Relaxed surfaces of CsPd5As3 (Cmcm)

Miller indices refer to the conventional cell with roughly a = 4.0 Å, b = 13.7 Å, c = 13.5 Å. A slab's termination, or an adsorbate's site, needn't be the most stable one. Unless it was free, the lattice is the bulk crystal's, which may come from another functional.

A (001) slab with H added as an adsorbate (12 As, 4 Cs, 1 H and 20 Pd atoms), relaxed in r2SCAN with the first 20 atoms held:
37
Lattice="7.0794 0 0 -2.1619 7.5198 0 0 0 29.8313" pbc="T T F"
Cs 3.704 2.92 6.765
As 0.174 4.142 7.409
Pd 0.165 2.016 8.512
Pd -0.953 5.923 8.553
Pd 1.564 4.599 9.436
Pd 2.698 0.731 9.706
As 5.057 1.404 9.83
As 3.977 5.286 9.756
Pd -0.971 3.765 10.425
Pd 0.084 0.064 10.494
As 1.168 2.399 10.693
As 0.011 6.091 10.803
Pd 3.485 3.125 10.973
Pd 2.419 6.728 11.154
Pd 5.6 1.668 12.263
Pd 4.653 5.364 12.257
As 3.376 7.084 13.614
Cs 2.049 0.595 13.652
As 4.457 3.324 13.717
Cs 0.968 4.355 13.68
Pd 5.772 1.579 15.104
Pd 4.6 5.483 15.079
Pd 3.394 2.98 16.074
Pd 2.358 6.818 16.226
As 0.993 2.291 16.501
As -0.016 6.139 16.548
Pd 5.969 3.784 16.822
Pd 4.881 7.492 17.386
As 4.977 1.489 17.523
As 3.889 5.15 17.454
Pd 1.566 4.476 17.624
Pd 2.607 0.806 17.731
Pd 0.127 2.361 18.846
Pd -0.706 5.615 18.861
H 0.37 4.161 19.16
As 1.192 0.359 19.758
Cs 2.594 6.719 20.533

A (001) slab with H added as an adsorbate (12 As, 4 Cs, 1 H and 20 Pd atoms), relaxed in r2SCAN with the first 20 atoms held:
37
Lattice="7.0794 0 0 -2.1619 7.5198 0 0 0 29.8313" pbc="T T F"
Cs 3.704 2.92 6.765
As 0.174 4.142 7.409
Pd 0.165 2.016 8.512
Pd -0.953 5.923 8.553
Pd 1.564 4.599 9.436
Pd 2.698 0.731 9.706
As 5.057 1.404 9.83
As 3.977 5.286 9.756
Pd -0.971 3.765 10.425
Pd 0.084 0.064 10.494
As 1.168 2.399 10.693
As 0.011 6.091 10.803
Pd 3.485 3.125 10.973
Pd 2.419 6.728 11.154
Pd 5.6 1.668 12.263
Pd 4.653 5.364 12.257
As 3.376 7.084 13.614
Cs 2.049 0.595 13.652
As 4.457 3.324 13.717
Cs 0.968 4.355 13.68
Pd 5.736 1.624 15.08
Pd 4.53 5.418 15.065
Pd 3.5 2.961 16.176
Pd 2.405 6.896 16.322
As 1.092 2.333 16.545
As 0.088 6.168 16.624
Pd 0.106 0 16.909
Pd -1.005 3.84 16.909
As 3.982 5.181 17.483
As 5.051 1.523 17.577
Pd 1.641 4.502 17.587
Pd 2.64 0.828 17.843
Pd 0.186 2.227 18.79
Pd -0.716 5.809 18.85
As 1.177 0.391 20.052
Cs 2.656 6.567 20.533
H 2.467 0.904 20.728

A (001) slab with H added as an adsorbate (12 As, 4 Cs, 1 H and 20 Pd atoms), relaxed in r2SCAN with the first 20 atoms held:
37
Lattice="7.0794 0 0 -2.1619 7.5198 0 0 0 29.8313" pbc="T T F"
Cs 3.704 2.92 6.765
As 0.174 4.142 7.409
Pd 0.165 2.016 8.512
Pd -0.953 5.923 8.553
Pd 1.564 4.599 9.436
Pd 2.698 0.731 9.706
As 5.057 1.404 9.83
As 3.977 5.286 9.756
Pd -0.971 3.765 10.425
Pd 0.084 0.064 10.494
As 1.168 2.399 10.693
As 0.011 6.091 10.803
Pd 3.485 3.125 10.973
Pd 2.419 6.728 11.154
Pd 5.6 1.668 12.263
Pd 4.653 5.364 12.257
As 3.376 7.084 13.614
Cs 2.049 0.595 13.652
As 4.457 3.324 13.717
Cs 0.968 4.355 13.68
Pd 5.744 1.62 15.085
Pd 4.553 5.423 15.062
Pd 3.498 2.969 16.198
Pd 2.377 6.878 16.266
As 1.081 2.345 16.522
As 0.049 6.128 16.612
Pd -1.018 3.842 16.935
Pd -2.09 7.507 16.957
As 3.955 5.186 17.459
As 5.067 1.504 17.575
Pd 1.617 4.5 17.605
Pd 2.67 0.821 17.84
Pd 0.184 2.145 18.787
Pd -0.778 5.997 18.985
As 1.522 0.597 20.01
H -1.201 5.403 20.423
Cs 2.803 6.558 20.589

A (001) slab (12 As, 4 Cs and 20 Pd atoms), relaxed in r2SCAN with the first 20 atoms held:
36
Lattice="7.0794 0 0 -2.1619 7.5198 0 0 0 29.8313" pbc="T T F"
Cs 3.704 2.92 6.765
As 0.174 4.142 7.409
Pd 0.165 2.016 8.512
Pd -0.953 5.923 8.553
Pd 1.564 4.599 9.436
Pd 2.698 0.731 9.706
As 5.057 1.404 9.83
As 3.977 5.286 9.756
Pd -0.971 3.765 10.425
Pd 0.084 0.064 10.494
As 1.168 2.399 10.693
As 0.011 6.091 10.803
Pd 3.485 3.125 10.973
Pd 2.419 6.728 11.154
Pd 5.6 1.668 12.263
Pd 4.653 5.364 12.257
As 3.376 7.084 13.614
Cs 2.049 0.595 13.652
As 4.457 3.324 13.717
Cs 0.968 4.355 13.68
Pd 5.732 1.601 15.077
Pd 4.51 5.427 15.069
Pd 3.507 2.969 16.186
Pd 2.41 6.892 16.379
As 1.097 2.332 16.528
As 0.097 6.163 16.65
Pd -0.989 3.831 16.834
Pd 0.123 0.005 16.897
As 3.983 5.169 17.505
As 5.064 1.532 17.582
Pd 1.627 4.491 17.621
Pd 2.647 0.85 17.905
Pd 0.128 2.162 18.777
Pd -0.915 5.777 18.824
As 1.252 0.383 19.925
Cs 2.623 6.664 20.573

A (001) slab with O added as an adsorbate (12 As, 4 Cs, 1 O and 20 Pd atoms), relaxed in r2SCAN with the first 20 atoms held:
37
Lattice="7.0794 0 0 -2.1619 7.5198 0 0 0 29.8313" pbc="T T F"
Cs 3.704 2.92 6.765
As 0.174 4.142 7.409
Pd 0.165 2.016 8.512
Pd -0.953 5.923 8.553
Pd 1.564 4.599 9.436
Pd 2.698 0.731 9.706
As 5.057 1.404 9.83
As 3.977 5.286 9.756
Pd -0.971 3.765 10.425
Pd 0.084 0.064 10.494
As 1.168 2.399 10.693
As 0.011 6.091 10.803
Pd 3.485 3.125 10.973
Pd 2.419 6.728 11.154
Pd 5.6 1.668 12.263
Pd 4.653 5.364 12.257
As 3.376 7.084 13.614
Cs 2.049 0.595 13.652
As 4.457 3.324 13.717
Cs 0.968 4.355 13.68
Pd 5.669 1.595 15.071
Pd 4.487 5.409 15.075
Pd 3.548 2.996 16.259
Pd 2.466 6.886 16.435
As 1.164 2.371 16.53
As 0.141 6.159 16.601
Pd 0.183 0.039 16.803
Pd -0.95 3.835 16.848
As 4.029 5.2 17.543
As 5.114 1.525 17.59
Pd 1.664 4.518 17.675
Pd 2.666 0.818 17.868
Pd 0.25 2.205 18.775
Pd -0.801 5.836 18.802
As 1.261 0.401 20.035
Cs 2.635 6.625 20.787
O 2.525 0.706 21.104

A (001) slab with O added as an adsorbate (12 As, 4 Cs, 1 O and 20 Pd atoms), relaxed in r2SCAN with the first 20 atoms held:
37
Lattice="7.0794 0 0 -2.1619 7.5198 0 0 0 29.8313" pbc="T T F"
Cs 3.704 2.92 6.765
As 0.174 4.142 7.409
Pd 0.165 2.016 8.512
Pd -0.953 5.923 8.553
Pd 1.564 4.599 9.436
Pd 2.698 0.731 9.706
As 5.057 1.404 9.83
As 3.977 5.286 9.756
Pd -0.971 3.765 10.425
Pd 0.084 0.064 10.494
As 1.168 2.399 10.693
As 0.011 6.091 10.803
Pd 3.485 3.125 10.973
Pd 2.419 6.728 11.154
Pd 5.6 1.668 12.263
Pd 4.653 5.364 12.257
As 3.376 7.084 13.614
Cs 2.049 0.595 13.652
As 4.457 3.324 13.717
Cs 0.968 4.355 13.68
Pd 5.704 1.597 15.08
Pd 4.487 5.411 15.068
Pd 3.534 2.97 16.221
Pd 2.428 6.89 16.419
As 1.126 2.349 16.499
As 0.114 6.147 16.633
Pd 0.144 0.024 16.863
Pd -0.975 3.845 16.886
As 4.01 5.188 17.496
As 5.082 1.526 17.609
Pd 1.66 4.478 17.631
Pd 2.665 0.894 17.914
Pd 0.205 2.167 18.772
Pd -0.764 5.965 18.826
As 1.441 0.626 20.139
Cs 2.721 6.463 20.684
O -1.567 6.769 20.786
